Relaxed structures from a DFT study of an adlayer of Me-amd on Sc/Si-terminated ScSi(010) (axes c < a < b)

They can include metastable forms and reference structures, such as a clean host or a free molecule. Learned potentials proposed many of the starting structures, and made any amorphous part.

A slab (C24H54N12Sc44Si44), relaxed in rev-vdW-DF2 with the first 44 atoms held:
178
Lattice="13.552 0 0 -4.034 11.804 0 0 0 27.5" pbc="T T F"
Sc 0.741 0.536 6
Sc 8.998 1.61 6
Sc 3.703 2.683 6
Sc 11.96 3.756 6
Sc 6.666 4.829 6
Sc 1.371 5.902 6
Sc 9.628 6.975 6
Sc 4.334 8.048 6
Sc -0.961 9.121 6
Sc 7.296 10.194 6
Sc 2.001 11.267 6
Si 3.388 0 6.562
Si 11.645 1.073 6.562
Si 6.35 2.146 6.562
Si 1.056 3.219 6.562
Si 9.313 4.292 6.562
Si 4.018 5.365 6.562
Si -1.276 6.439 6.562
Si 6.981 7.512 6.562
Si 1.686 8.585 6.562
Si 9.943 9.658 6.562
Si 4.649 10.731 6.562
Si 10.164 0 8.182
Si 4.869 1.073 8.182
Si -0.425 2.146 8.182
Si 7.832 3.219 8.182
Si 2.537 4.292 8.182
Si 10.794 5.365 8.182
Si 5.5 6.439 8.182
Si 0.205 7.512 8.182
Si 8.462 8.585 8.182
Si 3.167 9.658 8.182
Si -2.127 10.731 8.182
Sc 7.517 0.536 8.744
Sc 2.222 1.61 8.744
Sc 10.479 2.683 8.744
Sc 5.184 3.756 8.744
Sc -0.11 4.829 8.744
Sc 8.147 5.902 8.744
Sc 2.852 6.975 8.744
Sc -2.442 8.048 8.744
Sc 5.815 9.121 8.744
Sc 0.52 10.194 8.744
Sc 8.777 11.267 8.744
Sc 10.153 0.003 10.945
Sc 4.874 1.052 10.934
Sc -0.433 2.169 10.943
Sc 7.84 3.197 10.943
Sc 2.533 4.314 10.934
Sc 10.806 5.364 10.945
Sc 5.497 6.427 10.922
Sc 8.463 8.585 10.92
Sc -2.124 10.743 10.922
Sc 0.222 7.529 10.966
Sc 3.151 9.641 10.966
Si 7.514 0.52 11.534
Si 2.218 1.623 11.46
Si 10.48 2.683 11.532
Si 5.189 3.743 11.46
Si -0.107 4.846 11.534
Si 8.156 5.895 11.501
Si 2.864 6.982 11.514
Si -2.431 8.064 11.481
Si 5.805 9.106 11.481
Si 0.509 10.188 11.514
Si 8.769 11.275 11.501
Si 3.704 2.683 13.015
Si 0.765 0.578 13.067
Si 6.642 4.789 13.067
Si 1.394 5.958 13.119
Si 9.663 7.011 13.078
Si 4.369 8.004 13.101
Si -0.995 9.167 13.101
Si 7.262 10.16 13.078
Si 1.979 11.213 13.119
Si 9.011 1.612 13.166
Si 11.949 3.754 13.166
Sc 3.39 0.083 13.725
Sc 6.284 2.087 13.722
Sc 1.124 3.28 13.722
Sc 4.017 5.284 13.724
Sc -1.243 6.49 13.722
Sc 7.045 7.439 13.704
Sc 9.88 9.732 13.705
Sc 4.616 10.681 13.722
Sc 11.723 0.992 13.755
Sc 9.237 4.374 13.755
Sc 1.687 8.585 14.087
H 9.48 0.149 15.738
H 11.481 5.22 15.738
N 7.549 6.914 15.743
H -2.902 8.587 15.684
H 6.276 8.585 15.684
N 9.377 10.258 15.743
H 1.451 0.467 15.846
N 3.511 0.782 15.803
N 5.665 1.601 15.751
H 7.709 2.047 15.767
H -0.3 3.321 15.767
N 1.744 3.767 15.751
N 3.899 4.585 15.803
H 5.958 4.899 15.847
N -0.948 6.976 15.801
N 4.323 10.196 15.801
N 12.205 0.437 15.851
N 8.755 4.931 15.851
N 2.996 8.317 15.976
N 0.378 8.855 15.976
H 11.376 2.332 16.076
H 9.585 3.036 16.077
H 1.878 6.562 16.198
H 1.497 10.61 16.197
C 4.591 1.219 16.445
C 2.818 4.149 16.445
C -1.841 6.04 16.449
C 6.801 7.95 16.431
C 10.126 9.222 16.432
C 5.216 11.133 16.449
C 6.894 1.815 16.483
C 0.515 3.553 16.483
C 8.155 5.964 16.458
C -0.439 7.979 16.536
C 3.814 9.193 16.536
C 8.772 11.208 16.458
C 2.288 0.564 16.554
C 5.122 4.804 16.555
C 11.626 1.463 16.706
C 9.335 3.905 16.706
H 10.74 6.486 16.731
H 6.186 10.687 16.731
C 2.516 7.222 16.804
C 0.859 9.949 16.804
H 7.22 0.919 17.038
H 0.189 4.45 17.036
H 9.495 8.53 17.021
H 7.432 8.643 17.02
H 6.018 7.543 17.091
H -2.642 9.629 17.09
H 10.695 1.148 17.213
H 2.048 1.398 17.232
H 0.565 2.71 17.195
H 6.844 2.659 17.194
H 5.361 3.97 17.233
H 10.266 4.22 17.213
H 5.093 5.729 17.165
H 3.345 6.618 17.195
H 0.03 10.554 17.195
H -1.718 11.444 17.167
H -1.407 5.557 17.345
H 4.782 11.615 17.345
H 12.312 1.828 17.488
H 8.649 3.54 17.489
H 1.921 7.565 17.672
H 1.454 9.606 17.672
C 4.672 1.224 17.96
C 2.737 4.144 17.959
C 8.145 6.023 17.974
C -0.779 8.028 18.016
C 4.154 9.144 18.016
C 8.782 11.15 17.974
H -1.836 7.796 18.202
H 5.211 9.376 18.202
H 5.451 0.514 18.283
H 4.967 2.21 18.349
H 2.443 3.159 18.349
H 1.957 4.853 18.283
H 7.864 7.012 18.35
H -0.016 0.076 18.385
H 3.733 0.93 18.438
H 3.676 4.439 18.438
H 7.425 5.293 18.385
H 9.13 5.764 18.387
H 9.064 10.161 18.35
H 7.797 11.408 18.388
H 3.929 8.175 18.473
H -0.554 8.997 18.473
H -0.189 7.263 18.551
H 3.564 9.909 18.551

A slab (C24H54N12Sc44Si44), relaxed in rev-vdW-DF2 with the first 44 atoms held:
178
Lattice="13.552 0 0 -4.034 11.804 0 0 0 27.5" pbc="T T F"
Sc 0.741 0.536 6
Sc 8.998 1.61 6
Sc 3.703 2.683 6
Sc 11.96 3.756 6
Sc 6.666 4.829 6
Sc 1.371 5.902 6
Sc 9.628 6.975 6
Sc 4.334 8.048 6
Sc -0.961 9.121 6
Sc 7.296 10.194 6
Sc 2.001 11.267 6
Si 3.388 0 6.562
Si 11.645 1.073 6.562
Si 6.35 2.146 6.562
Si 1.056 3.219 6.562
Si 9.313 4.292 6.562
Si 4.018 5.365 6.562
Si -1.276 6.439 6.562
Si 6.981 7.512 6.562
Si 1.686 8.585 6.562
Si 9.943 9.658 6.562
Si 4.649 10.731 6.562
Si 10.164 0 8.182
Si 4.869 1.073 8.182
Si -0.425 2.146 8.182
Si 7.832 3.219 8.182
Si 2.537 4.292 8.182
Si 10.794 5.365 8.182
Si 5.5 6.439 8.182
Si 0.205 7.512 8.182
Si 8.462 8.585 8.182
Si 3.167 9.658 8.182
Si -2.127 10.731 8.182
Sc 7.517 0.536 8.744
Sc 2.222 1.61 8.744
Sc 10.479 2.683 8.744
Sc 5.184 3.756 8.744
Sc -0.11 4.829 8.744
Sc 8.147 5.902 8.744
Sc 2.852 6.975 8.744
Sc -2.442 8.048 8.744
Sc 5.815 9.121 8.744
Sc 0.52 10.194 8.744
Sc 8.777 11.267 8.744
Sc 2.529 4.286 10.928
Sc 10.782 5.364 10.926
Sc 5.499 6.446 10.928
Sc 0.205 7.506 10.928
Sc 8.474 8.588 10.925
Sc 3.174 9.666 10.927
Sc 10.187 0.025 10.963
Sc 4.869 1.073 10.952
Sc -0.45 2.126 10.962
Sc 7.824 3.22 10.952
Sc -2.121 10.73 10.951
Si 7.532 0.542 11.525
Si 2.205 1.606 11.522
Si 10.464 2.689 11.508
Si 5.177 3.769 11.507
Si -0.124 4.814 11.472
Si 8.129 5.896 11.498
Si 2.851 6.976 11.497
Si -2.424 8.054 11.499
Si 5.827 9.139 11.47
Si 0.527 10.181 11.508
Si 8.791 11.265 11.505
Si 9.628 6.976 13.03
Si 0.719 0.497 13.15
Si 3.684 2.726 13.1
Si 11.947 3.744 13.057
Si 1.337 5.873 13.068
Si 4.365 8.081 13.065
Si 7.306 10.214 13.054
Si 2.02 11.223 13.103
Si 9.018 1.654 13.154
Si 6.639 4.844 13.151
Si -0.935 9.106 13.153
Sc 3.424 0.039 13.711
Sc 6.31 2.107 13.712
Sc 1 3.194 13.717
Sc 3.95 5.454 13.736
Sc -1.319 6.389 13.691
Sc 7.019 7.564 13.679
Sc 1.755 8.498 13.737
Sc 4.703 10.76 13.721
Sc 9.343 4.399 13.763
Sc 9.913 9.555 13.752
Sc 11.642 1.084 14.078
H 5.586 7.243 15.594
H 2.518 3.343 15.666
N -1.819 5.907 15.735
H 0.164 6.594 15.685
N 7.525 8.033 15.716
H 3.176 10.655 15.744
N 3.877 0.471 15.797
N 5.855 1.643 15.79
H 7.652 2.691 15.795
N 0.466 2.961 15.784
N 3.531 6.015 15.831
N 2.169 7.914 15.824
N 9.687 8.816 15.831
N 5.24 10.973 15.792
H 4.783 4.325 15.875
N 9.566 5.121 15.854
H 0.997 9.661 15.908
H -1.986 11.288 15.865
N 7.466 11.554 15.942
N 11.792 2.397 15.99
H 7.498 4.901 16.011
H -1.802 9.075 16.004
H -0.039 0.275 16.118
H 9.771 1.93 16.204
C 6.268 7.697 16.345
C 1.714 3.299 16.43
C -0.568 6.18 16.408
C 8.579 8.389 16.443
C 4.878 1.045 16.463
C 6.938 2.26 16.523
C -0.624 2.779 16.549
C 10.684 5.529 16.46
C 2.841 6.96 16.487
C 4.009 10.64 16.476
C 6.361 11.118 16.522
C 4.312 5.035 16.587
C 1.4 8.889 16.597
C -1.222 11.671 16.564
C 8.368 5.02 16.673
H 5.723 8.578 16.715
C -2.673 8.917 16.655
C 8.677 11.652 16.739
C 10.608 2.281 16.826
H -0.094 5.272 16.81
H 1.692 4.288 16.925
H 4.02 9.63 16.926
H 7.53 1.551 17.131
H 0.53 8.448 17.113
H 9.026 10.675 17.082
H 2.284 0.575 17.232
H 2.052 2.55 17.172
H 6.598 3.083 17.173
H 5.135 5.484 17.168
H -0.666 6.915 17.228
H 6.364 6.962 17.161
H -2.482 8.001 17.227
H -0.878 10.821 17.18
H 10.308 3.239 17.266
H 3.716 4.419 17.28
H 8.189 5.922 17.274
H 3.729 11.363 17.267
H 8.394 4.16 17.367
H 1.993 9.428 17.356
H -2.72 9.751 17.382
H 12.592 0.493 17.625
H 10.73 1.561 17.654
C 4.871 0.999 17.977
C 10.809 5.532 17.976
C 2.801 6.978 18.002
C 8.543 8.315 17.961
C 6.273 10.857 18.016
C -0.453 2.919 18.054
H 5.83 9.876 18.237
H -0.01 3.886 18.336
H 11.649 4.894 18.271
H 9.133 7.466 18.33
H 7.525 8.209 18.347
H 0.756 11.763 18.33
H 5.766 1.443 18.422
H 3.991 1.534 18.372
H 0.257 2.15 18.403
H 11.042 6.531 18.374
H 1.76 6.991 18.361
H 3.277 7.895 18.389
H 8.986 9.214 18.413
H 9.911 5.165 18.482
H 3.308 6.12 18.453
H 7.243 10.917 18.517
H 5.606 11.605 18.475
H 12.164 2.786 18.606

A slab (C24H54N12Sc44Si44), relaxed in rev-vdW-DF2 with the first 44 atoms held:
178
Lattice="13.552 0 0 -4.034 11.804 0 0 0 27.5" pbc="T T F"
Sc 0.741 0.536 6
Sc 8.998 1.61 6
Sc 3.703 2.683 6
Sc 11.96 3.756 6
Sc 6.666 4.829 6
Sc 1.371 5.902 6
Sc 9.628 6.975 6
Sc 4.334 8.048 6
Sc -0.961 9.121 6
Sc 7.296 10.194 6
Sc 2.001 11.267 6
Si 3.388 0 6.562
Si 11.645 1.073 6.562
Si 6.35 2.146 6.562
Si 1.056 3.219 6.562
Si 9.313 4.292 6.562
Si 4.018 5.365 6.562
Si -1.276 6.439 6.562
Si 6.981 7.512 6.562
Si 1.686 8.585 6.562
Si 9.943 9.658 6.562
Si 4.649 10.731 6.562
Si 10.164 0 8.182
Si 4.869 1.073 8.182
Si -0.425 2.146 8.182
Si 7.832 3.219 8.182
Si 2.537 4.292 8.182
Si 10.794 5.365 8.182
Si 5.5 6.439 8.182
Si 0.205 7.512 8.182
Si 8.462 8.585 8.182
Si 3.167 9.658 8.182
Si -2.127 10.731 8.182
Sc 7.517 0.536 8.744
Sc 2.222 1.61 8.744
Sc 10.479 2.683 8.744
Sc 5.184 3.756 8.744
Sc -0.11 4.829 8.744
Sc 8.147 5.902 8.744
Sc 2.852 6.975 8.744
Sc -2.442 8.048 8.744
Sc 5.815 9.121 8.744
Sc 0.52 10.194 8.744
Sc 8.777 11.267 8.744
Sc 4.869 1.071 10.945
Sc 7.814 3.219 10.941
Sc 2.51 4.29 10.928
Sc 10.777 5.364 10.924
Sc 5.483 6.448 10.917
Sc 0.217 7.508 10.924
Sc 8.491 8.584 10.906
Sc 3.196 9.675 10.944
Sc 10.199 0.021 10.985
Sc -0.468 2.116 10.982
Sc -2.104 10.729 10.951
Si 7.534 0.542 11.536
Si 2.195 1.595 11.531
Si 10.455 2.702 11.517
Si 5.157 3.762 11.468
Si -0.141 4.807 11.491
Si 8.123 5.901 11.486
Si 2.853 6.987 11.518
Si -2.417 8.061 11.495
Si 5.84 9.127 11.467
Si 0.553 10.194 11.494
Si 8.821 11.245 11.497
Si 9.63 6.988 13.026
Si 7.379 10.131 13.027
Si 8.988 1.701 13.149
Si 3.677 2.734 13.078
Si 11.897 3.765 13.124
Si 6.592 4.827 13.075
Si 1.332 5.873 13.076
Si 4.378 8.114 13.094
Si -0.894 9.129 13.108
Si 2.032 11.226 13.113
Si 0.709 0.459 13.175
Sc 3.445 0.052 13.723
Sc 6.284 2.136 13.712
Sc 0.998 3.168 13.698
Sc 3.968 5.477 13.728
Sc -1.313 6.47 13.669
Sc 7.004 7.465 13.672
Sc 9.212 4.453 13.783
Sc 1.742 8.496 13.763
Sc 4.792 10.826 13.796
Sc 10.072 9.477 13.888
Sc 11.529 1.063 14.057
H 2.456 3.692 15.465
H -0.334 5.179 15.493
H 8.565 11.436 15.49
N 6.457 11.403 15.624
N 3.91 0.549 15.795
N 5.754 1.92 15.815
N 0.589 2.797 15.776
H 7.461 3.102 15.799
H 10.186 3.789 15.839
H 4.797 4.388 15.77
N 8.689 5.267 15.764
N 3.564 6.092 15.788
N -1.655 6.787 15.753
N 7.18 7.03 15.789
N 2.018 7.835 15.841
H -1.643 10.93 15.828
H 5.791 8.586 15.901
H 0.392 9.164 15.93
H 7.893 9.871 15.922
N 4.211 11.204 15.859
H 2.159 10.98 16.041
N -2.92 8.732 16.072
C 7.75 10.955 16.072
N 11.993 2.013 16.195
C 1.812 3.356 16.308
C -0.853 5.71 16.317
C 7.948 6.146 16.439
C 5.408 11.123 16.423
C 4.791 1.282 16.475
C 6.798 2.615 16.538
C 9.556 4.401 16.526
C 4.386 5.121 16.499
C 2.79 6.939 16.474
C -1.126 11.615 16.529
C -0.373 2.44 16.63
C -2.276 7.655 16.554
C 6.364 7.933 16.582
C 0.999 8.541 16.616
H -3.604 10.619 16.687
C 3.055 10.941 16.673
H 10.001 1.749 16.788
H -1.437 4.932 16.835
H 2.434 2.629 16.858
H 1.646 4.248 16.94
H 2.125 0.45 16.983
H 5.264 5.569 16.992
H -0.056 6.054 17
H 7.432 1.934 17.139
H 0.299 7.855 17.11
C 10.169 9.64 17.121
H 3.118 9.941 17.132
H 7.962 11.212 17.121
C 10.986 1.885 17.245
H 6.434 3.43 17.193
H 9.012 3.688 17.168
H 3.837 4.525 17.249
H 10.27 4.95 17.159
H 5.62 7.42 17.22
H 6.967 8.575 17.246
H -0.702 10.967 17.321
H 1.396 9.215 17.395
H 2.942 11.673 17.496
H 9.254 9.285 17.633
H 11.16 1.026 17.918
H 10.943 2.777 17.894
H -2.625 9.824 17.901
C 5.515 10.74 17.886
C 4.688 1.348 17.985
C 7.93 6.161 17.956
C 2.757 6.884 17.99
C -0.098 2.54 18.124
C -2.212 7.429 18.059
H 4.991 9.792 18.079
H 3.663 1.605 18.295
H 0.974 2.485 18.339
H 6.929 5.881 18.328
H 1.888 6.299 18.343
H -1.922 6.4 18.3
H 8.126 7.174 18.34
H 6.54 10.646 18.251
H 4.91 0.364 18.429
H 5.374 2.08 18.422
H 8.655 5.479 18.407
H 3.658 6.42 18.407
H 2.656 7.89 18.421
H -0.466 3.496 18.535
H 10.376 7.633 18.541
H -1.472 8.098 18.531
H 5.003 11.509 18.487
H 12.953 1.737 18.679

A slab (C28H63N14Sc44Si44), relaxed in rev-vdW-DF2 with the first 44 atoms held:
193
Lattice="13.552 0 0 -4.034 11.804 0 0 0 27.5" pbc="T T F"
Sc 0.741 0.536 6
Sc 8.998 1.61 6
Sc 3.703 2.683 6
Sc 11.96 3.756 6
Sc 6.666 4.829 6
Sc 1.371 5.902 6
Sc 9.628 6.975 6
Sc 4.334 8.048 6
Sc -0.961 9.121 6
Sc 7.296 10.194 6
Sc 2.001 11.267 6
Si 3.388 0 6.562
Si 11.645 1.073 6.562
Si 6.35 2.146 6.562
Si 1.056 3.219 6.562
Si 9.313 4.292 6.562
Si 4.018 5.365 6.562
Si -1.276 6.439 6.562
Si 6.981 7.512 6.562
Si 1.686 8.585 6.562
Si 9.943 9.658 6.562
Si 4.649 10.731 6.562
Si 10.164 0 8.182
Si 4.869 1.073 8.182
Si -0.425 2.146 8.182
Si 7.832 3.219 8.182
Si 2.537 4.292 8.182
Si 10.794 5.365 8.182
Si 5.5 6.439 8.182
Si 0.205 7.512 8.182
Si 8.462 8.585 8.182
Si 3.167 9.658 8.182
Si -2.127 10.731 8.182
Sc 7.517 0.536 8.744
Sc 2.222 1.61 8.744
Sc 10.479 2.683 8.744
Sc 5.184 3.756 8.744
Sc -0.11 4.829 8.744
Sc 8.147 5.902 8.744
Sc 2.852 6.975 8.744
Sc -2.442 8.048 8.744
Sc 5.815 9.121 8.744
Sc 0.52 10.194 8.744
Sc 8.777 11.267 8.744
Sc 10.174 0.012 10.934
Sc -0.423 2.145 10.949
Sc 7.834 3.22 10.95
Sc 2.532 4.29 10.947
Sc 5.484 6.433 10.932
Sc 0.187 7.5 10.935
Sc 8.458 8.572 10.922
Sc 3.165 9.671 10.929
Sc -2.106 10.737 10.931
Sc 4.876 1.074 10.954
Sc 10.787 5.361 10.959
Si 7.511 0.546 11.514
Si 2.232 1.623 11.526
Si 10.481 2.696 11.522
Si 5.185 3.744 11.506
Si -0.119 4.808 11.527
Si 8.141 5.898 11.496
Si 2.822 6.977 11.485
Si -2.462 8.046 11.491
Si 5.812 9.12 11.475
Si 0.54 10.194 11.501
Si 8.804 11.261 11.48
Si 4.277 8.094 13.039
Si -0.958 9.111 13.039
Si 7.346 10.147 13.034
Si 0.755 0.548 13.091
Si 8.975 1.632 13.074
Si 3.735 2.703 13.114
Si 11.952 3.739 13.147
Si 6.68 4.821 13.059
Si 1.357 5.882 13.102
Si 9.576 6.977 13.113
Si 2.034 11.267 13.147
Sc 11.664 0.973 13.732
Sc 3.995 5.457 13.728
Sc -1.294 6.47 13.701
Sc 6.848 7.487 13.72
Sc 10.011 9.678 13.734
Sc 4.769 10.766 13.674
Sc -0.628 11.726 13.729
Sc 1.612 8.538 13.779
Sc 6.373 2.15 14.032
Sc 1.019 3.226 13.966
Sc 9.282 4.303 13.992
H 2.404 1.812 15.192
H 10.247 2.547 15.207
H 5.673 4.053 15.192
H 10.83 6.117 15.375
H 3.921 9.855 15.38
H 7.377 8.742 15.483
N 5.616 11.071 15.601
N -0.835 7.006 15.669
N 5.95 7.225 15.654
N 11.666 0.336 15.815
N 3.979 6.058 15.823
H 9.352 8.381 15.828
N -2.888 9.989 15.763
N -0.915 11.169 15.793
H 5.103 0.039 15.903
N 1.098 8.221 15.888
H 0.099 0.878 16.082
N 1.112 3.16 16.148
N 9.236 4.128 16.147
H 2.011 5.397 16.057
C 2.238 2.252 16.196
N 6.326 2.341 16.225
C 9.854 2.808 16.211
C 5.84 3.71 16.232
C -1.996 6.329 16.204
C 4.508 10.373 16.185
C 6.971 8.045 16.261
C 4.997 6.695 16.41
C 0.062 7.592 16.447
H 3.11 8.347 16.396
C -1.912 10.579 16.445
C 6.573 11.56 16.38
H 9.157 1.989 16.465
H 3.204 2.718 16.465
C 9.704 9.191 16.493
H 6.562 4.441 16.64
H -1.73 5.353 16.637
C 0.224 11.616 16.574
C 12.751 0.743 16.691
H 4.87 3.825 16.736
C 2.89 5.611 16.676
H 7.794 7.426 16.661
C 2.146 8.737 16.75
H 2.184 9.834 16.722
H 3.799 11.064 16.681
H 2.06 1.385 16.849
H 4.806 9.539 16.84
H 8.824 9.769 16.827
H 10.743 2.796 16.865
H 10.947 6.928 16.891
H 6.589 8.74 17.026
H 4.064 0.733 17.152
H 12.54 1.7 17.196
H 3.144 4.688 17.227
H 0.572 10.845 17.277
C 0.646 3.489 17.395
C 8.988 4.654 17.387
H 2.601 6.362 17.425
H 10.129 8.669 17.364
C 6.407 1.794 17.477
N -0.489 4.107 17.547
N 8.757 5.93 17.542
H 8.943 11.791 17.462
N 6.911 0.604 17.652
H 2.058 8.443 17.805
C 5.062 6.809 17.919
C 6.462 11.466 17.887
C -0.085 7.507 17.952
C -1.954 10.597 17.962
H -1.108 7.239 18.235
H 5.426 11.303 18.197
H 8.641 2.709 18.313
H 0.575 6.72 18.347
H 6.089 6.977 18.255
H 4.437 7.638 18.293
H 7.079 10.644 18.291
H -2.989 10.66 18.32
H 10.852 0.592 18.354
H 2.502 2.877 18.436
H 4.691 5.888 18.39
H -1.516 9.686 18.395
H -1.399 11.453 18.365
H 0.183 8.448 18.45
H 4.74 2.568 18.633
C 1.439 3.056 18.626
H 6.144 3.643 18.623
C 9.018 3.704 18.579
C 5.843 2.588 18.652
H 11.665 4.977 18.819
H 8.444 7.547 18.823
C -0.972 4.368 18.883
C 8.629 6.46 18.882
H 3.258 10.77 18.88
H 1.014 2.122 19.035
H 10.044 3.571 18.951
C 2.84 11.789 18.957
H 12.321 3.439 19.435
H 1.362 3.811 19.419
H 8.419 4.093 19.411
H 1.815 11.679 19.368
H -0.267 4.926 19.533
H 7.796 6.03 19.477
H 9.548 6.325 19.489
H 6.166 2.17 19.611
H 7.475 0.515 19.725

A slab (C28H63N14Sc44Si44), relaxed in rev-vdW-DF2 with the first 44 atoms held:
193
Lattice="13.552 0 0 -4.034 11.804 0 0 0 27.5" pbc="T T F"
Sc 0.741 0.536 6
Sc 8.998 1.61 6
Sc 3.703 2.683 6
Sc 11.96 3.756 6
Sc 6.666 4.829 6
Sc 1.371 5.902 6
Sc 9.628 6.975 6
Sc 4.334 8.048 6
Sc -0.961 9.121 6
Sc 7.296 10.194 6
Sc 2.001 11.267 6
Si 3.388 0 6.562
Si 11.645 1.073 6.562
Si 6.35 2.146 6.562
Si 1.056 3.219 6.562
Si 9.313 4.292 6.562
Si 4.018 5.365 6.562
Si -1.276 6.439 6.562
Si 6.981 7.512 6.562
Si 1.686 8.585 6.562
Si 9.943 9.658 6.562
Si 4.649 10.731 6.562
Si 10.164 0 8.182
Si 4.869 1.073 8.182
Si -0.425 2.146 8.182
Si 7.832 3.219 8.182
Si 2.537 4.292 8.182
Si 10.794 5.365 8.182
Si 5.5 6.439 8.182
Si 0.205 7.512 8.182
Si 8.462 8.585 8.182
Si 3.167 9.658 8.182
Si -2.127 10.731 8.182
Sc 7.517 0.536 8.744
Sc 2.222 1.61 8.744
Sc 10.479 2.683 8.744
Sc 5.184 3.756 8.744
Sc -0.11 4.829 8.744
Sc 8.147 5.902 8.744
Sc 2.852 6.975 8.744
Sc -2.442 8.048 8.744
Sc 5.815 9.121 8.744
Sc 0.52 10.194 8.744
Sc 8.777 11.267 8.744
Sc 10.178 0.013 10.934
Sc -0.415 2.15 10.95
Sc 7.841 3.216 10.948
Sc 5.486 6.426 10.929
Sc 0.187 7.501 10.938
Sc 8.461 8.571 10.92
Sc 3.169 9.671 10.927
Sc -2.104 10.74 10.934
Sc 4.88 1.069 10.959
Sc 2.538 4.291 10.951
Sc 10.794 5.366 10.962
Si 7.518 0.544 11.515
Si 2.24 1.625 11.532
Si 10.488 2.702 11.525
Si 5.189 3.735 11.496
Si -0.114 4.814 11.533
Si 8.149 5.894 11.497
Si 2.825 6.978 11.483
Si -2.461 8.05 11.491
Si 5.815 9.12 11.473
Si 0.542 10.193 11.502
Si 8.807 11.261 11.479
Si 6.682 4.797 13.049
Si 4.281 8.091 13.035
Si -0.962 9.113 13.038
Si 7.351 10.145 13.038
Si 0.758 0.552 13.092
Si 8.984 1.632 13.076
Si 3.751 2.707 13.126
Si 1.367 5.887 13.105
Si 9.584 6.985 13.111
Si 2.042 11.259 13.141
Si 11.958 3.749 13.157
Sc 11.667 0.984 13.709
Sc 4.014 5.452 13.734
Sc -1.281 6.486 13.726
Sc 6.853 7.461 13.671
Sc 4.775 10.761 13.683
Sc -0.634 11.726 13.728
Sc 1.623 8.54 13.778
Sc 9.998 9.7 13.759
Sc 6.388 2.137 14.028
Sc 1.042 3.237 13.957
Sc 9.3 4.315 14.008
H 10.247 2.586 15.234
H 2.48 1.804 15.254
H 6.249 4.254 15.417
H 10.778 6.363 15.403
H 7.726 8.29 15.388
H 4.025 9.75 15.408
H 4.866 0.183 15.611
N 6.003 7.104 15.602
N 5.647 11.059 15.596
N -0.816 7.103 15.675
N -1.061 11.068 15.717
N 11.628 0.435 15.806
N 3.975 6.052 15.829
N 1.165 8.239 15.906
N -3.099 10.013 15.882
H 0.059 0.985 16.041
N 1.175 3.188 16.127
H 1.984 5.495 16.128
C 2.276 2.251 16.245
N 6.282 2.301 16.222
C 9.784 2.822 16.214
N 9.235 4.175 16.172
C -2.048 6.583 16.227
C 7.097 7.823 16.191
C 4.588 10.307 16.203
C 5.951 3.72 16.335
H 8.422 9.859 16.259
H 9.038 2.024 16.384
C 5.04 6.633 16.387
H 3.176 8.308 16.436
C 0.139 11.55 16.364
C 6.564 11.623 16.376
H 4.875 3.902 16.472
C 0.096 7.659 16.457
C -2.007 10.507 16.461
C 12.699 0.938 16.646
H 3.238 2.698 16.561
H -1.897 5.629 16.744
C 2.9 5.634 16.712
H 7.807 7.168 16.735
H 3.854 10.965 16.702
H 10.954 7.304 16.844
C 2.218 8.711 16.788
H 6.777 8.687 16.796
C 9.365 9.595 16.752
H 2.284 9.806 16.783
H 0.712 10.75 16.848
H 2.043 1.397 16.902
H 10.619 2.741 16.928
H 9.382 8.51 16.947
H 4.941 9.499 16.866
H 12.487 1.955 17.012
H 3.986 0.546 17.097
H 6.507 4.229 17.141
H 3.13 4.675 17.211
C 0.651 3.559 17.34
C 6.239 1.653 17.427
N -0.483 4.197 17.416
C 9 4.668 17.43
H 12.91 0.289 17.511
H 2.692 6.364 17.508
N 6.815 0.493 17.591
N 8.922 5.951 17.65
H 9.352 10.11 17.724
H 2.107 8.399 17.836
C 5.156 6.751 17.892
C 6.399 11.547 17.878
C -0.065 7.595 17.962
C -1.868 10.481 17.972
H 5.341 11.695 18.133
H 8.507 2.695 18.243
H 6.196 6.896 18.197
H -1.082 7.309 18.244
H 4.838 3.113 18.315
H 4.565 7.601 18.276
H -0.828 10.601 18.288
H 6.704 10.56 18.27
H 11.022 0.509 18.394
H 4.774 5.845 18.383
H 0.612 6.829 18.371
H 0.176 8.549 18.448
H -2.252 9.547 18.399
H -2.443 11.311 18.42
H 2.424 2.883 18.486
C 5.495 2.287 18.601
C 1.37 3.146 18.621
C 8.868 3.674 18.579
H 11.564 4.978 18.634
C -1.045 4.419 18.731
H 3.293 10.729 18.868
C 2.675 11.643 18.876
C 8.764 6.433 19.004
H 8.67 7.532 18.986
H 4.884 1.524 19.106
H 0.864 2.273 19.072
H 9.837 3.518 19.079
H 1.64 11.32 19.125
H 12.272 3.469 19.259
H 8.176 4.061 19.339
H 6.205 2.669 19.353
H 1.316 3.954 19.364
H -0.401 5.002 19.421
H 7.87 6.046 19.537
H 9.635 6.194 19.647
H 7.058 0.46 19.725
